Relaxed surfaces of Bi2Ti5O13 (P-1)

Miller indices refer to the conventional cell with roughly a = 7.5 Å, b = 3.8 Å, c = 17.6 Å, alpha = 90.0°, beta = 97.0°, gamma = 104.6°. A slab's termination, or an adsorbate's site, needn't be the most stable one. Unless it was free, the lattice is the bulk crystal's, which may come from another functional.

A (20-3) slab (16 Bi, 104 O and 40 Ti atoms), relaxed in r2SCAN+rVV10 with the first 68 atoms held:
160
Lattice="3.7898 0 0 -1.8851 39.0256 0 0 0 27.6191" pbc="T T F"
Ti 1.912 13.185 11.548
O 1.847 37.138 11.548
O 0.025 12.837 11.587
Bi 1.654 29.93 11.551
Bi 0.263 1.964 11.768
O 1.912 11.187 11.791
O -0.002 23.901 11.796
Ti 1.873 24.191 11.798
O 1.898 22.205 11.982
Ti 1.92 35.193 12.024
Ti 0.005 7.165 12.104
O 0.091 9.005 12.078
Ti 0.004 10.867 12.052
O 0.014 34.845 12.052
Ti 0.013 18.174 12.316
O -0.074 20.037 12.29
Ti 0.012 21.877 12.265
Ti 0.001 32.874 12.345
O 1.908 33.222 12.316
O 1.908 6.837 12.386
Ti 1.933 4.851 12.571
O 0.019 5.14 12.572
O 1.894 17.855 12.578
Bi -0.247 27.078 12.6
Ti 1.895 15.856 12.82
O -0.008 16.205 12.782
O 0.074 30.929 12.82
Bi 0.267 38.137 12.818
O 1.847 2.922 13.042
O 1.88 28.442 13.098
O 0.035 0.458 13.305
O 1.93 13.966 13.296
O 1.907 24.805 13.567
O 1.9 35.843 13.768
O 0.018 11.048 13.851
O 0.01 22.086 14.052
O -0.022 7.406 14.314
O -0.012 32.924 14.323
O 0.038 18.449 14.521
O 1.956 4.942 14.577
Bi 1.651 8.753 14.801
O 1.843 15.961 14.799
O 1.926 30.686 14.837
Ti 0.023 31.034 14.799
O -0.006 2.724 15.047
Ti 1.87 3.014 15.049
Bi 2.164 19.813 15.019
O 0.023 29.035 15.041
O 1.894 1.028 15.233
O 0.01 13.668 15.303
Ti 1.917 14.017 15.274
O 1.992 26.854 15.329
Ti 1.905 28.716 15.303
Ti 1.906 25.014 15.355
Ti 0.008 0.7 15.515
O 1.827 37.886 15.541
Ti -0.003 11.697 15.595
O 1.904 12.045 15.567
O 0.02 24.685 15.637
Ti 1.914 36.023 15.567
Ti 0.044 22.699 15.821
O 1.92 22.989 15.823
O 0.005 35.704 15.829
Bi -0.25 5.901 15.851
O 1.893 34.053 16.033
O 0.071 9.752 16.071
Bi 0.263 16.96 16.069
Ti 0.006 33.705 16.071
O 1.961 14.078 7.413
O 1.888 25.212 7.499
O 1.86 10.89 7.705
O 1.902 36.108 7.786
O 0.082 7.989 7.941
O 2.028 21.751 7.983
Bi -0.447 12.396 8.105
O 0.025 33.942 8.075
O -0.078 19.13 8.226
Ti 1.929 34.332 8.349
O 1.916 5.832 8.364
Bi 0.382 23.032 8.414
O 1.921 32.355 8.43
O 1.889 16.996 8.515
Ti 0.021 6.417 8.576
O 0.051 30.179 8.598
O 0.017 4.16 8.67
O 1.891 2.06 8.824
Ti 0.025 17.424 8.809
O 1.91 28.128 8.846
Ti 0.024 31.954 8.8
Ti 1.864 15.003 8.915
Ti 1.93 4.008 9.024
O -0.003 15.369 8.991
Ti 1.926 25.876 9.026
O 0.028 26.456 9.136
Ti -0.06 28.316 9.087
O -1.875 38.996 9.075
Bi 1.751 9.523 9.218
Ti 1.929 0.36 9.288
Ti 1.899 36.948 9.377
O 0.008 37.379 9.428
Bi 2.228 20.259 9.45
O 1.976 13.072 9.653
O 1.788 24.125 9.819
O -0.06 10.577 9.877
O 0.075 21.599 10.036
O 1.929 35.074 10.01
O 0.01 6.808 10.356
O 0.001 17.894 10.541
O 0.028 32.182 10.558
O 1.906 4.094 10.818
O -0.032 28.624 10.959
O 1.872 15.086 11.114
O 1.936 0.61 11.178
O 2.006 26.19 11.335
O -0.088 20.7 16.284
O 1.867 7.254 16.441
O 0.045 31.804 16.505
O 1.95 18.266 16.66
O 1.897 3.771 16.801
O 1.89 14.709 17.062
O 1.916 28.996 17.079
O 0.003 1.057 17.263
O -0.011 11.816 17.609
O 1.843 25.291 17.583
O 1.978 36.313 17.742
O 0.129 22.765 17.8
O -0.058 33.818 17.966
O 1.91 9.512 18.191
Ti 0.019 9.942 18.242
Bi -0.31 26.631 18.169
Ti 1.874 7.505 18.331
Bi 0.166 37.367 18.401
O 0.003 7.895 18.544
Ti 1.977 18.575 18.532
O 1.89 20.434 18.483
Ti 1.872 3.857 18.595
Ti -0.008 21.014 18.593
O 1.92 31.521 18.628
Ti 0.054 31.887 18.704
O 1.912 5.805 18.795
Ti 1.894 14.937 18.819
O 0.008 18.762 18.773
Ti 1.893 29.466 18.81
O -0.004 3.705 18.949
Ti -0.008 1.447 19.043
O 1.866 16.711 19.021
O 0.029 29.894 19.104
O -0.004 14.535 19.189
Bi 1.535 23.858 19.205
O 1.887 2.033 19.255
Ti -0.011 12.558 19.27
O 1.996 27.76 19.393
O 1.893 12.948 19.544
Bi -1.425 34.494 19.514
O -0.111 25.139 19.637
O 1.836 38.901 19.678
O 0.016 10.782 19.833
O 0.057 36 19.914
O 0.029 21.678 20.12
O -0.043 32.812 20.206

A (103) slab (12 Bi, 78 O and 30 Ti atoms), relaxed in r2SCAN+rVV10:
120
Lattice="3.7898 0 0 -1.8796 29.6063 0 0 0 26.5348" pbc="T T F"
O 1.917 16.413 7.129
O 1.919 20.027 7.243
O 1.918 12.924 7.396
O -1.763 28.559 7.382
O 1.916 9.442 7.592
O 0.037 22.684 7.726
O 0.071 26.514 7.672
Ti 1.914 18.319 7.761
Ti -0.031 28.321 7.77
Ti 1.917 14.837 7.913
O 2.104 4.666 8.02
O 1.933 24.39 8.023
O 2.025 0.941 8.111
O 0.02 18.19 8.094
Ti 1.92 11.336 8.163
Ti 0.038 24.699 8.159
Bi 0.035 8.477 8.29
O 0.023 14.736 8.288
Bi 3.401 2.786 8.37
O 0.024 10.961 8.398
Bi 1.934 21.832 8.48
O 1.912 18.508 9.647
Ti 1.885 5.094 9.722
O 1.841 6.995 9.741
O -0.055 28.489 9.689
O 1.862 2.858 9.813
O 1.917 14.888 9.858
Ti 1.818 0.782 9.95
Ti 0.02 18.633 10.019
O 0.015 24.947 9.964
O 0.005 4.845 10.14
O 1.924 11.162 10.07
O 0.009 20.462 10.136
Ti 0.015 14.864 10.227
O -0.036 0.999 10.258
O 0.043 9.075 10.328
Ti 0.023 11.224 10.553
O 0.034 12.988 10.591
O -0.001 16.711 10.562
Bi 1.963 27.004 10.695
Bi 1.666 8.105 11.565
O 0.016 22.601 11.625
Ti 0.012 24.343 11.739
O 1.903 4.998 11.874
O 0.021 26.654 11.904
O 1.862 0.884 12.006
O 0.031 18.746 11.97
O 1.905 24.729 12.037
Ti 0.012 20.762 12.056
Ti 0.029 4.778 12.152
O 0.086 14.915 12.247
Ti -0.017 1.143 12.338
O 1.886 28.575 12.258
O -0.019 2.973 12.417
O 0.019 6.869 12.376
O 0.089 10.922 12.35
Ti 0.023 16.919 12.451
O 1.909 20.732 12.455
O 1.921 16.923 12.815
Bi 1.713 13.514 12.965
Bi 0.206 27.955 13.57
O -0.003 24.546 13.72
O 0.028 8.889 14.118
O 0.01 20.736 14.079
Ti 1.895 24.549 14.084
O 3.709 0.94 14.184
O -0.011 4.993 14.159
Ti 0.026 10.719 14.197
O 0.033 12.893 14.277
O 1.832 26.553 14.288
Ti -0.021 7.084 14.383
O 1.936 10.978 14.529
O 0.014 16.739 14.498
Ti 1.907 20.706 14.479
O 1.897 14.814 14.631
O 1.888 22.723 14.564
O 1.895 6.864 14.661
Ti 1.907 17.125 14.796
O 1.903 18.868 14.91
Bi 2.133 3.757 14.97
Bi -0.044 14.465 15.84
O 1.885 28.48 15.944
Ti -0.014 0.638 15.982
O 1.919 24.757 15.973
O -0.035 2.787 16.207
O 0.044 10.863 16.277
Ti 1.903 26.604 16.308
O 0.004 7.017 16.395
O 1.909 21.006 16.398
O 1.874 0.701 16.465
Ti 1.899 22.836 16.516
Ti 1.98 11.08 16.584
O 1.903 16.521 16.571
O 1.936 9.004 16.722
O 0.002 26.58 16.677
O 1.957 4.867 16.794
Ti 1.913 6.768 16.813
O 1.974 12.98 16.845
O 0.006 22.961 16.888
O -0.016 0.901 18.137
Bi -0.016 19.637 18.055
Bi -0.026 3.385 18.245
Bi 0.398 9.077 18.164
O 1.896 26.732 18.246
Ti 1.878 0.526 18.371
O 1.774 10.921 18.424
Ti 1.88 16.769 18.376
O 1.899 23.279 18.441
O 1.694 7.196 18.515
O -0.014 17.079 18.512
Ti 0.002 26.632 18.622
Ti 1.95 13.147 18.764
O 1.882 18.784 18.808
Ti 0.005 23.149 18.773
O 1.882 2.42 18.943
O 1.848 14.954 18.862
O 0 28.544 19.139
O -0.108 12.909 19.153
O -0.001 21.441 19.292
O 0.002 25.055 19.406

A (10-2) slab (8 Bi, 52 O and 20 Ti atoms), relaxed in r2SCAN+rVV10 with the first 30 atoms held:
80
Lattice="3.7898 0 0 0.0037 21.4249 0 0 0 25.1733" pbc="T T F"
Bi 2.156 4.8 10.27
Bi 0.255 1.822 10.875
Ti 1.898 9.89 11.391
Ti 0.036 7.532 11.501
O 1.911 7.818 11.547
O 1.891 20.835 11.466
O 1.928 3.079 11.561
O 0.011 9.523 11.62
O 1.984 11.713 11.645
O 3.769 17.866 11.572
O 3.739 5.555 11.675
O 0.015 13.913 11.692
O 1.918 15.575 11.74
Ti 0.015 15.925 11.755
Ti 1.896 13.558 11.902
Ti 1.906 20.74 13.271
Ti 3.787 18.372 13.418
O 1.884 18.723 13.433
O 1.815 1.16 13.528
O 0.059 7.318 13.498
O 3.787 20.385 13.482
O 3.787 3.35 13.553
O 1.887 5.055 13.626
O 1.87 9.794 13.612
O 0.033 16.432 13.601
Ti 3.762 5.341 13.672
O 1.911 13.463 13.708
Ti 1.901 2.983 13.782
Bi 3.543 11.051 14.298
Bi 1.642 8.072 14.903
O 0.029 1.664 7.204
O 0.022 5.424 7.32
O 1.932 3.38 7.402
O 2.028 11.378 7.437
O 1.93 7.524 7.54
O 0.038 9.188 7.481
Ti 1.914 1.167 7.616
Ti 0.066 3.653 7.57
O 3.71 14.149 7.591
O 1.928 20.892 7.662
Ti 1.924 9.688 7.793
O 0.11 17.503 7.822
Ti 0.036 7.252 7.862
Bi 1.469 15.477 8.229
Bi 3.547 12.553 8.889
Ti 0.014 18.035 9.449
O 1.886 1.273 9.463
O 0.052 3.58 9.485
O 0.02 20.237 9.54
O 0.015 7.069 9.648
O 1.913 9.804 9.6
O 1.814 13.622 9.633
O 1.919 18.529 9.585
Ti 1.933 20.367 9.625
O 0.092 16.085 9.809
O 3.71 18.213 15.364
O 3.783 5.804 15.525
Ti 1.869 13.931 15.548
O 1.988 20.676 15.54
O 1.885 3.069 15.573
O 3.782 14.061 15.634
O 1.883 15.769 15.588
O 3.747 9.292 15.688
O 1.912 11.6 15.71
Ti 3.788 16.263 15.725
Bi 0.251 0.32 16.284
Bi 2.333 18.821 16.944
Ti 3.762 5.621 17.312
Ti 1.874 3.185 17.381
O 3.692 16.795 17.352
O 1.874 13.406 17.512
O 1.868 5.349 17.633
Ti 3.732 9.22 17.603
Ti 1.884 11.706 17.558
O 0.092 20.149 17.583
O 1.77 1.495 17.737
O 3.76 3.685 17.692
O 1.866 9.493 17.771
O 3.776 7.449 17.853
O 3.77 11.209 17.969

A (10-1) slab (8 Bi, 52 O and 20 Ti atoms), relaxed in r2SCAN+rVV10 with the first 33 atoms held:
80
Lattice="3.7898 0 0 -1.8888 18.1424 0 0 0 28.666" pbc="T T F"
O -0.051 6.885 11.848
Ti 1.908 0.058 12.056
O 1.902 17.863 12.146
Bi 0.255 3.096 12.31
O 1.87 11.525 12.296
O 1.928 4.508 12.548
Bi -0.247 12.937 12.534
O 0.007 16.313 12.697
Ti 1.89 15.975 12.788
O 0.059 9.148 12.996
O 1.963 14.148 13.604
O 1.887 1.009 13.656
Ti -0.028 7.335 13.805
O 1.887 7.05 13.856
Bi 1.642 10.319 14.077
O -0.003 5.414 14.343
O -0.021 11.75 14.323
Ti 1.901 5.142 14.679
O 1.877 16.379 14.725
O 1.815 3.336 15.034
Ti 1.902 1.509 15.393
O 0.006 8.256 15.436
Ti 1.912 14.605 15.532
O 0.025 14.269 15.632
O -0.007 1.241 15.708
O 1.912 12.683 16.128
O -0.008 17.797 16.204
Ti 1.895 17.461 16.305
O 1.899 5.668 16.401
Ti 0.004 12.415 16.443
O 0.091 10.587 16.802
O 1.93 15.687 17.111
Ti 0.005 8.782 17.157
O 1.756 7.314 7.273
O 1.841 0.222 7.716
Ti 0.017 7.137 7.736
O -0.072 5.296 7.92
O 1.9 10.209 8.289
O 1.894 16.283 8.373
O 1.84 3.275 8.54
Ti 0.014 16.735 8.579
Ti -0.044 3.715 8.76
Ti 1.83 1.346 9.138
O -0.062 1.752 9.128
O 0.001 14.803 9.056
O -0.02 7.61 9.45
Ti 1.895 14.506 9.467
O 1.917 12.743 9.603
Ti 1.894 10.848 9.781
O 0.016 17.714 10.102
O -0.002 10.544 10.368
O -0.006 4.31 10.497
Bi 1.918 6.035 10.898
Ti 0.015 8.826 11.005
O 1.897 8.816 10.972
O 1.776 1.847 11.185
O 1.91 15.037 11.177
O 1.954 2.123 17.509
O 1.907 8.434 17.463
Bi 0.103 3.295 17.767
Ti 1.906 6.566 17.978
O 0.006 6.868 18.065
O 0.005 13 18.169
O 1.826 17.932 18.181
O 1.872 4.784 18.962
O 0.016 9.505 19.243
Ti 1.91 16.182 19.219
O -0.002 15.737 19.253
Bi 2.319 0.787 19.502
O 0.01 2.346 19.61
Bi 1.663 11.074 19.647
Ti -0.038 13.829 19.746
O 1.894 14.208 19.991
O 1.899 7.075 20.138
O 1.81 17.315 20.541
O 0.044 12.169 20.645
Ti 1.88 5.348 20.651
Bi -0.116 8.465 21.03
O -0.009 5.246 21.18
O 1.846 9.712 21.283
